Relaxed crystal structures

Ga2Te3 (Cc), relaxed in HSE06+D3:
{"group": "Cc", "cell": {"a": 7.121, "b": 12.371, "c": 7.112, "beta": 108.98}, "sites": [["Ga", "4a", 0, 0.0871, 0], ["Ga", "4a", 0.0271, 0.2508, 0.5035], ["Te", "4a", 0.1242, 0.4212, 0.3546], ["Te", "4a", 0.1359, 0.2677, 0.8932], ["Te", "4a", 0.1749, 0.0776, 0.389]]}

CuGa3As2Te2 (P-4m2), relaxed in HSE06+D3:
{"group": "P-4m2", "cell": {"a": 4.063, "c": 11.666}, "sites": [["Cu", "1a", 0, 0, 0], ["Ga", "1d", 0, 0, 0.5], ["Ga", "2f", 0.5, 0.5, 0.2655], ["As", "2g", 0, 0.5, 0.3823], ["Te", "2g", 0, 0.5, 0.8725]]}

Ga4GeSb2Te (I-42m), relaxed in HSE06+D3:
{"group": "I-42m", "cell": {"a": 5.97, "c": 11.954}, "sites": [["Ga", "8i", 0.229, 0.229, 0.1222], ["Ge", "2a", 0, 0, 0], ["Sb", "4d", 0, 0.5, 0.25], ["Te", "2b", 0, 0, 0.5]]}

Ga4GeSb2Te (I-4), relaxed in HSE06+D3:
{"group": "I-4", "cell": {"a": 5.97, "c": 11.934}, "sites": [["Sb", "2a", 0, 0, 0], ["Te", "2b", 0, 0, 0.5], ["Sb", "2c", 0, 0.5, 0.25], ["Ge", "2d", 0, 0.5, 0.75], ["Ga", "8g", 0.2583, 0.2297, 0.1349]]}
